Relaxed structures: In0.5625Ga0.4375As/In0.3125Ga0.6875As on In0.3125Ga0.6875As(001)

Each layer is strained to the substrate's lattice, and an alloy is one quasirandom cell.

Bulk In0.5625Ga0.4375As, strained in its (001) plane (16 As, 7 Ga and 9 In atoms), relaxed in r2SCAN+rVV10:
32
Lattice="8.184 0 0 0 8.184 0 0 0 12.0078" pbc="T T T"
Ga 4.135 4.131 0.802
In 8.153 4.125 0.799
In 4.128 8.147 0.809
In 8.143 8.136 0.809
As 2.143 4.196 2.224
As 6.052 4.095 2.338
As 2.043 8.074 2.369
As 6.135 0.004 2.481
In 2.06 2.095 3.778
Ga 6.12 2.101 3.791
Ga 2.063 6.08 3.768
Ga 6.122 6.09 3.779
As 0 6.033 5.143
As 4.092 6.048 5.168
As 4.195 2.14 5.279
As 8.078 2.148 5.254
Ga 4.126 4.131 6.691
Ga 8.147 4.129 6.688
In 4.127 8.15 6.705
In 8.14 8.148 6.703
As 2.047 4.097 8.021
As 6.135 4.196 8.14
As 2.052 0.008 8.231
As 6.121 8.081 8.35
In 2.073 2.115 9.729
In 6.116 2.105 9.736
In 2.07 6.08 9.724
Ga 6.119 6.079 9.726
As 8.08 6.12 11.162
As 0.005 2.046 11.285
As 4.201 6.031 11.258
As 4.093 2.154 11.382

A superlattice of the two layers (48 As, 26 Ga and 22 In atoms), relaxed in r2SCAN:
96
Lattice="8.184 0 0 0 8.184 0 0 0 35.387" pbc="T T T"
In 0.003 4.123 0.82
Ga 4.085 4.131 0.84
In 0.002 8.139 0.823
In 4.088 8.152 0.886
As 6.051 4.094 2.323
As 2.132 4.195 2.298
As 6.154 0.006 2.476
As 2.027 8.078 2.451
In 2.053 2.097 3.84
Ga 6.123 2.103 3.793
Ga 2.059 6.081 3.827
Ga 6.127 6.088 3.779
As 4.107 6.049 5.189
As 8.171 6.034 5.171
As 4.21 2.141 5.301
As 8.061 2.15 5.283
Ga 4.134 4.133 6.71
Ga 8.14 4.131 6.708
In 8.132 8.149 6.726
In 4.133 8.15 6.726
As 2.045 4.1 8.029
As 2.05 0.009 8.246
As 6.138 4.199 8.159
As 6.121 8.082 8.374
In 2.065 2.121 9.741
In 6.124 2.109 9.746
In 2.063 6.079 9.737
Ga 6.125 6.078 9.741
As 8.077 6.117 11.185
As 0.002 2.047 11.306
As 4.202 6.019 11.253
As 4.096 2.168 11.374
Ga 4.141 4.132 12.817
In 8.14 4.122 12.834
In 4.134 8.149 12.772
In 8.128 8.135 12.839
As 2.15 4.196 14.227
As 2.069 8.072 14.335
As 6.037 4.095 14.38
As 6.094 0.004 14.487
In 2.086 2.079 15.748
Ga 2.091 6.094 15.745
Ga 6.082 2.086 15.821
Ga 6.09 6.106 15.811
As 0.027 6.104 17.073
As 8.1 2.067 17.185
As 4.059 6.045 17.225
As 4.159 2.146 17.336
In 0.021 8.141 18.697
In 0.018 4.125 18.752
Ga 4.079 4.132 18.772
In 4.074 8.152 18.763
As 6.051 4.202 20.211
As 2.133 4.092 20.298
As 6.158 8.076 20.279
As 2.029 0.006 20.369
Ga 2.06 2.061 21.732
In 6.13 2.062 21.697
Ga 2.057 6.128 21.715
Ga 6.127 6.124 21.702
As 4.108 6.138 23.1
As 8.168 6.12 23.085
As 4.011 2.044 23.205
As 0.085 2.054 23.189
Ga 4.094 4.123 24.52
Ga 8.183 4.119 24.519
Ga -0.001 8.147 24.52
Ga 4.094 8.149 24.521
As 6.125 0 25.934
As 6.14 4.092 25.915
As 2.045 4.19 25.859
As 2.058 8.082 25.878
In 2.062 2.056 27.341
Ga 6.125 2.06 27.334
Ga 2.059 6.124 27.321
Ga 6.129 6.125 27.324
As 0.015 6.147 28.664
As 4.081 6.051 28.726
As 8.087 2.028 28.779
As 4.19 2.141 28.842
In 0.011 4.126 30.292
Ga 4.097 4.133 30.271
In 0.011 8.142 30.341
In 4.092 8.151 30.276
As 6.041 4.198 31.745
As 2.154 4.094 31.802
As 2.086 0.008 31.933
As 6.112 8.077 31.877
Ga 2.103 2.087 33.271
In 6.098 2.083 33.269
Ga 2.095 6.107 33.252
Ga 6.094 6.097 33.263
As 8.18 6.117 34.555
As 0.106 2.051 34.667
As 4.102 6.056 34.706
As 4.002 2.136 34.818
